Relaxed structures from a DFT study of PH3 adsorbed on hydroxylated monoclinic HfO2(001), with 7.6 bridging OH per nm²

They can include metastable forms and reference structures, such as a clean host or a free molecule. Learned potentials proposed many of the starting structures, and made any amorphous part.

A slab (H19Hf32O72P), relaxed in r2SCAN+rVV10 with the first 36 atoms held:
124
Lattice="10.179 0 0 0 10.3684 0 0 0 28" pbc="T T F"
H 3.292 1.962 5
H 8.381 1.962 5.001
H 3.289 7.146 5
H 8.379 7.145 5
O 3.831 1.323 5.473
O 8.92 1.323 5.473
O 3.829 6.508 5.472
O 8.919 6.507 5.472
H 0.565 0.193 5.641
H 5.654 0.192 5.641
H 0.564 5.377 5.64
H 5.653 5.374 5.643
O 4.339 3.885 5.775
O 9.429 3.885 5.775
O 4.34 9.069 5.774
O 9.429 9.069 5.774
O 1.188 0.791 6.1
O 6.277 0.791 6.099
O 1.187 5.975 6.099
O 6.276 5.973 6.1
Hf 2.993 4.966 6.691
Hf 8.083 4.966 6.691
Hf 2.994 10.15 6.691
Hf 8.083 10.15 6.691
Hf 5.069 2.405 6.925
Hf 10.159 2.406 6.925
Hf 5.069 7.59 6.924
Hf 10.158 7.59 6.924
O 1.733 3.438 7.218
O 6.823 3.437 7.218
O 1.733 8.621 7.218
O 6.823 8.621 7.218
O 3.591 1.225 8.029
O 8.681 1.225 8.029
O 3.591 6.409 8.028
O 8.681 6.409 8.028
O 4.037 3.888 8.311
O 9.122 3.888 8.316
O 4.034 9.071 8.31
O 9.123 9.071 8.31
O 0.814 1.646 8.836
O 5.904 1.644 8.834
O 0.812 6.831 8.837
O 5.905 6.827 8.836
Hf 2.464 2.772 9.201
Hf 7.549 2.774 9.205
Hf 2.464 7.953 9.2
Hf 7.553 7.956 9.203
Hf 4.698 0.217 9.653
Hf 9.787 0.218 9.654
Hf 4.706 5.399 9.659
Hf 9.788 5.402 9.656
O 1.304 4.269 9.934
O 1.297 9.442 9.941
O 6.386 9.442 9.945
O 6.392 4.26 9.956
O 3.13 1.326 10.594
O 8.217 1.329 10.598
O 3.132 6.509 10.598
O 8.217 6.511 10.603
O 3.628 3.837 10.872
O 8.714 3.843 10.887
O 3.619 9.021 10.872
O 8.71 9.021 10.873
O 0.353 0.894 11.532
O 5.454 0.905 11.528
O 0.358 6.08 11.539
O 5.453 6.084 11.543
Hf 2.053 4.941 11.814
Hf 7.158 4.955 11.84
Hf 2.051 10.13 11.812
Hf 7.145 10.133 11.816
Hf 4.3 2.402 12.266
Hf 9.374 2.401 12.273
Hf 4.276 7.578 12.268
Hf 9.371 7.58 12.275
O 0.888 3.465 12.582
O 5.968 3.502 12.627
O 0.855 8.692 12.626
O 5.934 8.699 12.622
O 2.73 1.272 13.159
O 7.795 1.285 13.172
O 2.694 6.46 13.171
O 7.8 6.475 13.188
O 3.183 3.945 13.429
O 3.164 9.127 13.434
O 8.252 9.135 13.428
O 8.283 3.962 13.476
O 10.103 1.734 14.253
O 5.006 1.76 14.273
O 4.964 6.956 14.267
O 10.072 6.962 14.274
Hf 1.695 2.729 14.509
Hf 6.771 2.774 14.548
Hf 1.673 7.943 14.538
Hf 6.741 7.948 14.531
Hf 3.757 0.205 14.782
Hf 8.833 0.213 14.778
Hf 3.731 5.394 14.788
Hf 8.836 5.431 14.87
O 0.51 4.354 15.221
O 5.559 4.409 15.322
O 0.475 9.573 15.351
O 5.576 9.591 15.351
O 2.402 1.268 15.709
O 7.496 1.292 15.719
H 1.106 4.956 15.705
H 6.18 5.071 15.709
O 2.37 6.464 15.724
O 7.354 6.451 15.706
H 1.104 10.196 15.775
H 6.201 10.209 15.784
O 2.913 3.83 15.989
O 8.001 3.842 16.038
O 2.928 9.018 15.99
O 8.016 9.015 15.982
H 3.467 3.184 16.434
H 8.535 3.155 16.446
H 3.481 8.367 16.428
H 8.627 8.38 16.362
P 9.747 6.191 17.581
H 9.966 7.538 17.957
H 0.684 5.661 18.267
H 8.761 5.906 18.549

A slab (H19Hf32O72P), relaxed in r2SCAN+rVV10 with the first 36 atoms held:
124
Lattice="10.179 0 0 0 10.3684 0 0 0 28" pbc="T T F"
H 3.292 1.962 5
H 8.381 1.962 5.001
H 3.289 7.146 5
H 8.379 7.145 5
O 3.831 1.323 5.473
O 8.92 1.323 5.473
O 3.829 6.508 5.472
O 8.919 6.507 5.472
H 0.565 0.193 5.641
H 5.654 0.192 5.641
H 0.564 5.377 5.64
H 5.653 5.374 5.643
O 4.339 3.885 5.775
O 9.429 3.885 5.775
O 4.34 9.069 5.774
O 9.429 9.069 5.774
O 1.188 0.791 6.1
O 6.277 0.791 6.099
O 1.187 5.975 6.099
O 6.276 5.973 6.1
Hf 2.993 4.966 6.691
Hf 8.083 4.966 6.691
Hf 2.994 10.15 6.691
Hf 8.083 10.15 6.691
Hf 5.069 2.405 6.925
Hf 10.159 2.406 6.925
Hf 5.069 7.59 6.924
Hf 10.158 7.59 6.924
O 1.733 3.438 7.218
O 6.823 3.437 7.218
O 1.733 8.621 7.218
O 6.823 8.621 7.218
O 3.591 1.225 8.029
O 8.681 1.225 8.029
O 3.591 6.409 8.028
O 8.681 6.409 8.028
O 4.034 3.887 8.31
O 9.123 3.887 8.311
O 4.037 9.072 8.311
O 9.122 9.072 8.315
O 0.812 1.647 8.838
O 5.905 1.642 8.836
O 0.814 6.83 8.836
O 5.904 6.828 8.834
Hf 2.464 2.77 9.201
Hf 7.553 2.772 9.203
Hf 2.464 7.956 9.2
Hf 7.549 7.958 9.205
Hf 4.706 0.215 9.659
Hf 9.788 0.218 9.656
Hf 4.698 5.402 9.652
Hf 9.787 5.402 9.654
O 1.297 4.258 9.942
O 6.385 4.257 9.945
O 1.304 9.453 9.934
O 6.392 9.444 9.956
O 3.132 1.325 10.599
O 8.217 1.327 10.603
O 3.129 6.51 10.593
O 8.217 6.513 10.597
O 3.619 3.837 10.872
O 8.709 3.837 10.873
O 3.628 9.021 10.872
O 8.714 9.027 10.887
O 0.358 0.896 11.539
O 5.453 0.9 11.544
O 0.353 6.077 11.532
O 5.454 6.089 11.528
Hf 2.051 4.946 11.812
Hf 7.145 4.949 11.816
Hf 2.053 10.125 11.813
Hf 7.158 10.139 11.84
Hf 4.276 2.394 12.268
Hf 9.371 2.396 12.275
Hf 4.3 7.587 12.266
Hf 9.374 7.585 12.273
O 0.855 3.508 12.625
O 5.933 3.515 12.623
O 0.889 8.647 12.581
O 5.969 8.686 12.628
O 2.694 1.276 13.171
O 7.8 1.291 13.189
O 2.731 6.457 13.159
O 7.796 6.47 13.172
O 3.165 3.943 13.434
O 8.252 3.951 13.428
O 3.183 9.129 13.429
O 8.283 9.147 13.476
O 4.964 1.772 14.268
O 10.071 1.778 14.274
O 5.006 6.944 14.273
O 10.103 6.918 14.254
Hf 1.673 2.759 14.537
Hf 6.741 2.764 14.53
Hf 1.696 7.913 14.508
Hf 6.772 7.958 14.548
Hf 3.73 0.21 14.788
Hf 3.758 5.389 14.782
Hf 8.834 5.397 14.778
Hf 8.835 0.247 14.871
O 0.511 9.538 15.217
O 5.559 9.593 15.322
O 0.476 4.39 15.352
O 5.576 4.407 15.352
O 2.367 1.278 15.723
O 7.354 1.267 15.706
O 2.402 6.451 15.71
O 7.497 6.476 15.719
H 1.109 10.144 15.696
H 6.18 10.255 15.71
H 1.105 5.012 15.775
H 6.201 5.025 15.786
O 2.928 3.832 15.99
O 8.017 3.83 15.982
O 2.913 9.014 15.989
O 8.002 9.027 16.039
H 3.482 3.182 16.427
H 8.625 3.192 16.362
H 8.535 8.339 16.448
H 3.468 8.369 16.434
P 9.781 1.01 17.575
H 10.058 2.35 17.938
H 0.712 0.44 18.235
H 8.808 0.765 18.566

A slab (H19Hf32O72P), relaxed in r2SCAN+rVV10 with the first 36 atoms held:
124
Lattice="10.179 0 0 0 10.3684 0 0 0 28" pbc="T T F"
H 3.292 1.962 5
H 8.381 1.962 5.001
H 3.289 7.146 5
H 8.379 7.145 5
O 3.831 1.323 5.473
O 8.92 1.323 5.473
O 3.829 6.508 5.472
O 8.919 6.507 5.472
H 0.565 0.193 5.641
H 5.654 0.192 5.641
H 0.564 5.377 5.64
H 5.653 5.374 5.643
O 4.339 3.885 5.775
O 9.429 3.885 5.775
O 4.34 9.069 5.774
O 9.429 9.069 5.774
O 1.188 0.791 6.1
O 6.277 0.791 6.099
O 1.187 5.975 6.099
O 6.276 5.973 6.1
Hf 2.993 4.966 6.691
Hf 8.083 4.966 6.691
Hf 2.994 10.15 6.691
Hf 8.083 10.15 6.691
Hf 5.069 2.405 6.925
Hf 10.159 2.406 6.925
Hf 5.069 7.59 6.924
Hf 10.158 7.59 6.924
O 1.733 3.438 7.218
O 6.823 3.437 7.218
O 1.733 8.621 7.218
O 6.823 8.621 7.218
O 3.591 1.225 8.029
O 8.681 1.225 8.029
O 3.591 6.409 8.028
O 8.681 6.409 8.028
O 4.037 3.888 8.311
O 9.122 3.888 8.316
O 4.034 9.071 8.31
O 9.123 9.071 8.31
O 0.814 1.646 8.836
O 5.904 1.644 8.834
O 0.812 6.831 8.837
O 5.905 6.827 8.836
Hf 2.464 2.772 9.201
Hf 7.549 2.774 9.205
Hf 2.464 7.953 9.2
Hf 7.553 7.956 9.203
Hf 4.698 0.217 9.653
Hf 9.787 0.218 9.654
Hf 4.706 5.399 9.659
Hf 9.788 5.402 9.656
O 1.304 4.269 9.934
O 1.296 9.442 9.942
O 6.386 9.442 9.945
O 6.392 4.26 9.956
O 3.129 1.326 10.594
O 8.217 1.329 10.598
O 3.132 6.509 10.598
O 8.217 6.511 10.603
O 3.628 3.837 10.872
O 8.714 3.843 10.887
O 3.619 9.021 10.872
O 8.709 9.021 10.873
O 0.353 0.894 11.532
O 5.453 0.905 11.528
O 0.358 6.081 11.539
O 5.453 6.084 11.543
Hf 2.053 4.941 11.814
Hf 7.158 4.955 11.84
Hf 2.05 10.13 11.812
Hf 7.145 10.133 11.816
Hf 4.299 2.402 12.266
Hf 9.374 2.401 12.273
Hf 4.276 7.578 12.268
Hf 9.37 7.58 12.276
O 0.888 3.465 12.582
O 5.968 3.502 12.627
O 0.854 8.692 12.626
O 5.934 8.698 12.622
O 2.73 1.273 13.159
O 7.795 1.286 13.172
O 2.693 6.461 13.171
O 7.8 6.475 13.189
O 3.183 3.945 13.429
O 3.164 9.127 13.434
O 8.252 9.135 13.428
O 8.283 3.962 13.476
O 10.102 1.734 14.255
O 5.006 1.76 14.273
O 4.963 6.956 14.268
O 10.071 6.962 14.275
Hf 1.695 2.729 14.509
Hf 6.771 2.774 14.547
Hf 1.673 7.943 14.538
Hf 6.741 7.948 14.531
Hf 3.757 0.205 14.781
Hf 8.833 0.213 14.778
Hf 3.73 5.394 14.788
Hf 8.835 5.431 14.87
O 0.51 4.355 15.221
O 5.558 4.409 15.322
O 0.475 9.573 15.352
O 5.575 9.591 15.351
O 2.402 1.267 15.709
O 7.495 1.292 15.719
H 1.107 4.959 15.704
H 6.18 5.071 15.709
O 2.369 6.464 15.724
O 7.354 6.451 15.707
H 1.103 10.196 15.775
H 6.2 10.21 15.783
O 2.913 3.83 15.989
O 8 3.842 16.038
O 2.928 9.017 15.99
O 8.015 9.015 15.982
H 3.47 3.184 16.432
H 8.532 3.155 16.448
H 3.482 8.367 16.427
H 8.625 8.38 16.364
P 9.748 6.193 17.582
H 9.94 7.544 17.961
H 0.698 5.683 18.259
H 8.774 5.885 18.554
